Relaxed surfaces of Co5Ni3 (Cmmm)

Miller indices refer to the conventional cell with roughly a = 7.0 Å, b = 7.1 Å, c = 3.5 Å. A slab's termination, or an adsorbate's site, needn't be the most stable one. Unless it was free, the lattice is the bulk crystal's, which may come from another functional.

A (221) slab (20 Co and 12 Ni atoms, net moment 43.4 μB), relaxed in RPBE:
32
Lattice="5.0399 0 0 0.0838 8.6747 0 0 0 20.1886" pbc="T T F"
Ni 1.311 0.738 7.038
Ni 3.862 5.086 7.021
Ni 2.62 7.243 7.034
Co 3.832 0.765 7.065
Co 0.058 2.91 7.08
Co 2.6 2.912 7.072
Co 1.356 5.086 7.071
Co 0.123 7.246 7.07
Co 0.035 1.454 9.035
Co 3.848 3.633 9.028
Co 0.086 5.801 9.049
Co 2.603 5.798 9.027
Co 1.35 7.961 9.035
Ni 2.557 1.456 9.065
Ni 1.328 3.626 9.093
Ni 3.873 7.968 9.086
Co 5.038 0 11.14
Ni 3.796 2.175 11.096
Ni 2.567 4.345 11.124
Ni 1.335 6.508 11.103
Co 2.521 0.003 11.162
Co 1.275 2.168 11.16
Co 0.049 4.347 11.153
Co 3.857 6.514 11.153
Co 3.768 0.715 13.117
Co 2.523 2.889 13.116
Co 5.066 2.891 13.109
Co 1.291 5.036 13.124
Co 5.085 7.229 13.118
Ni 1.262 0.715 13.167
Ni 3.813 5.063 13.15
Ni 2.587 7.232 13.154

A (221) slab with C added as an adsorbate (1 C, 20 Co and 12 Ni atoms, net moment 41.5 μB), relaxed in RPBE with the first 16 atoms held:
33
Lattice="5.0399 0 0 0.0838 8.6747 0 0 0 20.1886" pbc="T T F"
Ni 1.311 0.738 5.788
Co 3.832 0.765 5.815
Co 0.058 2.91 5.83
Co 2.6 2.912 5.822
Co 1.356 5.086 5.821
Ni 3.862 5.086 5.771
Co 0.123 7.246 5.82
Ni 2.62 7.243 5.784
Co 0.035 1.454 7.785
Ni 2.557 1.456 7.815
Ni 1.328 3.626 7.843
Co 3.848 3.633 7.778
Co 0.086 5.801 7.799
Co 2.603 5.798 7.777
Co 1.35 7.961 7.785
Ni 3.873 7.968 7.836
Ni 3.802 2.171 9.835
Ni 1.338 6.503 9.844
Co 2.521 0.001 9.906
Co 1.28 2.162 9.913
Co 0.05 4.337 9.902
Ni 2.579 4.337 9.872
Co 3.863 6.517 9.899
Co 0.092 8.671 9.886
Co 3.779 0.622 11.908
Ni 1.261 0.685 11.896
Co 0.074 2.921 11.915
Co 2.487 2.934 11.908
Co 1.288 5.053 11.857
Ni 3.818 5.084 11.888
Ni 2.578 7.216 11.895
Co 5.089 7.21 11.86
C 3.789 2.144 12.839

A (221) slab with C added as an adsorbate (1 C, 20 Co and 12 Ni atoms, net moment 41.6 μB), relaxed in RPBE with the first 16 atoms held:
33
Lattice="5.0399 0 0 0.0838 8.6747 0 0 0 20.1886" pbc="T T F"
Ni 1.311 0.738 5.788
Co 3.832 0.765 5.815
Co 0.058 2.91 5.83
Co 2.6 2.912 5.822
Co 1.356 5.086 5.821
Ni 3.862 5.086 5.771
Co 0.123 7.246 5.82
Ni 2.62 7.243 5.784
Co 0.035 1.454 7.785
Ni 2.557 1.456 7.815
Ni 1.328 3.626 7.843
Co 3.848 3.633 7.778
Co 0.086 5.801 7.799
Co 2.603 5.798 7.777
Co 1.35 7.961 7.785
Ni 3.873 7.968 7.836
Ni 3.803 2.167 9.838
Ni 1.328 6.504 9.825
Co 1.283 2.168 9.909
Co 0.046 4.344 9.897
Ni 2.574 4.348 9.879
Co 3.847 6.512 9.907
Co 0.1 8.673 9.886
Co 2.612 8.666 9.918
Co 5.062 2.874 11.849
Ni 1.254 0.742 11.912
Co 3.765 0.721 11.864
Co 2.545 2.86 11.865
Co 1.308 4.943 11.918
Ni 3.824 5.023 11.896
Co 5.036 7.264 11.914
Ni 2.595 7.236 11.982
C 1.222 6.43 12.871

A (221) slab with C added as an adsorbate (1 C, 20 Co and 12 Ni atoms, net moment 41.7 μB), relaxed in RPBE with the first 16 atoms held:
33
Lattice="5.0399 0 0 0.0838 8.6747 0 0 0 20.1886" pbc="T T F"
Ni 1.311 0.738 5.788
Co 3.832 0.765 5.815
Co 0.058 2.91 5.83
Co 2.6 2.912 5.822
Co 1.356 5.086 5.821
Ni 3.862 5.086 5.771
Co 0.123 7.246 5.82
Ni 2.62 7.243 5.784
Co 0.035 1.454 7.785
Ni 2.557 1.456 7.815
Ni 1.328 3.626 7.843
Co 3.848 3.633 7.778
Co 0.086 5.801 7.799
Co 2.603 5.798 7.777
Co 1.35 7.961 7.785
Ni 3.873 7.968 7.836
Ni 3.811 2.172 9.844
Co 0.006 0 9.854
Co 1.285 2.155 9.915
Ni 2.575 4.34 9.869
Co 0.059 4.352 9.898
Ni 1.348 6.512 9.858
Co 3.86 6.512 9.892
Co 2.605 8.673 9.917
Co 3.731 0.78 11.906
Co 0.033 2.925 11.854
Co 2.513 2.897 11.87
Co 1.305 5.016 11.875
Ni 3.814 5.048 11.893
Co 0.077 7.124 11.902
Ni 2.6 7.198 11.898
Ni 1.271 0.729 11.999
C 5.009 8.595 12.875
